Relaxed crystal structures

Ag2BeSiO4 (Pca21), relaxed in HSE06:
{"group": "Pca2_1", "cell": {"a": 10.041, "b": 4.952, "c": 14.425}, "sites": [["Ag", "4a", 0.0027, 0.0239, 0], ["Ag", "4a", 0.0073, 0.5053, 0.3768], ["Ag", "4a", 0.2415, 0.0093, 0.627], ["Ag", "4a", 0.2372, 0.5009, 0.7489], ["Be", "4a", 0.0079, 0.035, 0.2487], ["Be", "4a", 0.2371, 0.4887, 0.5036], ["Si", "4a", 0.0124, 0.5357, 0.1288], ["Si", "4a", 0.2412, -0.0093, 0.875], ["O", "4a", 0.0068, 0.7816, 0.655], ["O", "4a", 0.0074, 0.2817, 0.7217], ["O", "4a", 0.0995, 0.3747, 0.5519], ["O", "4a", 0.1101, 0.8731, 0.8215], ["O", "4a", 0.154, 0.0981, 0.2966], ["O", "4a", 0.1622, 0.5869, 0.0872], ["O", "4a", 0.197, 0.2401, 0.943], ["O", "4a", 0.1951, 0.7443, 0.4361]]}

AgAlO2 (R-3m), relaxed in HSE06:
{"group": "R-3m", "cell": {"a": 2.887, "c": 18.328}, "sites": [["Ag", "3a", 0, 0, 0], ["Al", "3b", 0, 0, 0.5], ["O", "6c", 0, 0, 0.1147]]}

AgPaO3 (Pnma), relaxed in HSE06:
{"group": "Pbnm", "cell": {"a": 5.836, "b": 6.035, "c": 8.404}, "sites": [["Ag", "4c", 1.001, -0.0021, 0.25], ["Pa", "4b", 0.5, 0, 0], ["O", "4c", 0.0989, 0.4776, 0.25], ["O", "8d", 0.7063, 0.2909, 0.051]]}

AgBe2AlO4 (P-3m1), relaxed in HSE06:
{"group": "P-3m1", "cell": {"a": 2.794, "c": 10.464}, "sites": [["Ag", "1a", 0, 0, 0], ["Al", "1b", 0, 0, 0.5], ["Be", "2d", "1/3", "2/3", 0.2501], ["O", "2c", 0, 0, 0.2033], ["O", "2d", "1/3", "2/3", 0.406]]}

Ag4Be8Si3O16 (P-3m1), relaxed in HSE06:
{"group": "P-3m1", "cell": {"a": 5.446, "c": 10.638}, "sites": [["Ag", "1a", 0, 0, 0], ["Ag", "3e", 0.5, 0, 0], ["Si", "1b", 0, 0, 0.5], ["Si", "2d", "1/3", "2/3", 0.4619], ["Be", "2d", "1/3", "2/3", 0.749], ["Be", "6i", 0.1651, 0.8349, 0.2466], ["O", "2c", 0, 0, 0.2025], ["O", "6i", 0.4985, 0.5015, 0.1997], ["O", "6i", 0.1654, 0.8346, 0.4044], ["O", "2d", "1/3", "2/3", 0.6062]]}

AgBe2AlO4 (R-3m), relaxed in HSE06:
{"group": "R-3m", "cell": {"a": 2.792, "c": 31.41}, "sites": [["Ag", "3a", 0, 0, 0], ["Al", "3b", 0, 0, 0.5], ["Be", "6c", 0, 0, 0.25], ["O", "6c", 0, 0, 0.0678], ["O", "6c", 0, 0, 0.198]]}

Ag3Be6O6(BO3) (P-62m), relaxed in HSE06:
{"group": "P-62m", "cell": {"a": 4.821, "c": 8.497}, "sites": [["Ag", "3f", 0.666, 0, 0], ["B", "1b", 0, 0, 0.5], ["Be", "6i", 0.3426, 0, 0.3099], ["O", "6i", 0.6661, 0, 0.2503], ["O", "3g", 0.2851, 0, 0.5]]}
